Relaxed structures from a DFT study of the gas-phase reaction Si(CH3)3(NHSi(CH3)3) + Si(OH)3(Si(OH)3) → Si(CH3)3(Si(OH)3) + Si(CH3)3(NHSi(OH)3); second reactant: a molecular model of an oxygen vacancy, surface modeled: silica

They can include metastable forms and fragments. Learned potentials proposed many of the starting structures.

A free molecule (3 C, 12 H, 3 O and 2 Si atoms, singlet), relaxed in ωB97X-D3(BJ):
20
pbc="F F F"
C 0.332 -1.856 1.014
H 0.609 -1.534 2.031
H 1.019 -2.663 0.714
H -0.684 -2.281 1.057
Si 0.425 -0.418 -0.192
C -0.1 -0.988 -1.901
H -1.131 -1.376 -1.892
H -0.06 -0.155 -2.622
H 0.561 -1.789 -2.271
C 2.171 0.263 -0.242
H 2.48 0.614 0.755
H 2.886 -0.506 -0.575
H 2.239 1.117 -0.935
Si -1.028 1.255 0.509
O -0.453 1.774 1.963
H -0.817 2.594 2.314
O -1.108 2.538 -0.527
H -1.935 2.632 -1.01
O -2.608 0.755 0.608
H -2.798 0.023 1.203

A free molecule (3 C, 13 H, 1 N, 3 O and 2 Si atoms, singlet), relaxed in ωB97X-D3(BJ):
22
pbc="F F F"
C 0.973 -2.364 -0.695
H 1.502 -2.808 0.165
H 0.362 -3.158 -1.154
H 1.728 -2.047 -1.432
Si -0.095 -0.926 -0.163
C -0.941 -0.137 -1.631
H -0.203 0.233 -2.36
H -1.572 0.709 -1.314
H -1.593 -0.865 -2.141
C -1.402 -1.535 1.032
H -2.058 -0.711 1.356
H -2.04 -2.303 0.564
H -0.944 -1.977 1.931
N 0.931 0.263 0.585
H 1.81 -0.057 0.965
Si 0.701 1.945 0.591
O 1.795 2.524 1.668
H 2.038 3.448 1.559
O -0.874 2.287 0.947
H -1.238 1.828 1.71
O 0.952 2.737 -0.827
H 0.167 2.911 -1.355

The products' complex (6 C, 25 H, 1 N, 6 O and 4 Si atoms, singlet), relaxed in ωB97X-D3(BJ):
42
pbc="F F F"
C -0.015 -1.358 -3.45
H 0.88 -1.696 -2.902
H -0.524 -2.253 -3.842
H 0.319 -0.754 -4.309
Si -1.157 -0.378 -2.341
C -2.657 0.235 -3.269
H -3.308 0.82 -2.599
H -3.251 -0.605 -3.662
H -2.365 0.881 -4.112
C -1.746 -1.469 -0.935
H -0.908 -1.778 -0.291
H -2.484 -0.929 -0.322
H -2.231 -2.379 -1.324
N -0.259 0.991 -1.752
H 0.74 0.977 -1.895
Si 1.775 -0.944 2.018
C 1.021 -2.644 2.294
H 0.718 -2.772 3.345
H 1.749 -3.436 2.052
H 0.133 -2.807 1.662
C 2.256 -0.757 0.212
H 3.042 -1.481 -0.058
H 1.39 -0.928 -0.444
H 2.639 0.256 0.009
C 3.286 -0.736 3.107
H 3.014 -0.831 4.169
H 3.739 0.257 2.963
H 4.049 -1.497 2.875
O 0.05 0.564 4.239
H -0.392 1.292 4.689
Si 0.229 0.692 2.608
O -1.244 0.464 1.838
H -1.56 -0.446 1.815
O 0.647 2.233 2.276
H 0.616 2.557 1.357
Si -0.907 2.436 -1.146
O -1.434 3.514 -2.268
H -2.377 3.702 -2.246
O 0.368 3.163 -0.362
H 0.357 4.126 -0.392
O -2.192 2.147 -0.185
H -2.009 1.572 0.582

The reactants' complex (6 C, 25 H, 1 N, 6 O and 4 Si atoms, singlet), relaxed in ωB97X-D3(BJ):
42
pbc="F F F"
C 1.065 -3.459 0.112
H 0.779 -3.755 -0.909
H 0.214 -3.68 0.778
H 1.909 -4.094 0.426
Si 1.525 -1.646 0.201
C 2.013 -1.229 1.956
H 2.359 -0.186 2.031
H 2.819 -1.89 2.313
H 1.153 -1.346 2.636
C 2.932 -1.295 -0.976
H 3.213 -0.23 -0.951
H 3.818 -1.886 -0.691
H 2.678 -1.56 -2.014
N 0.178 -0.621 -0.23
H -0.565 -0.669 0.466
Si -0.458 -0.304 -1.828
C 0.624 0.942 -2.705
H 1.641 0.556 -2.876
H 0.709 1.868 -2.116
H 0.192 1.196 -3.687
C -0.542 -1.865 -2.861
H 0.455 -2.307 -3.012
H -1.18 -2.625 -2.382
H -0.963 -1.647 -3.856
C -2.173 0.399 -1.595
H -2.66 0.566 -2.569
H -2.13 1.367 -1.071
H -2.81 -0.281 -1.007
O -1.934 1.41 4.091
H -2.3 2.18 4.538
Si -1.987 1.435 2.446
O -1.821 -0.153 2.011
H -2.31 -0.784 2.551
O -3.45 2.064 2.023
H -3.43 2.603 1.222
Si -0.362 2.717 1.374
O 0.257 3.896 2.344
H 1.133 3.719 2.701
O 0.909 1.906 0.762
H 0.721 1.019 0.364
O -1.306 3.471 0.243
H -0.915 4.201 -0.25
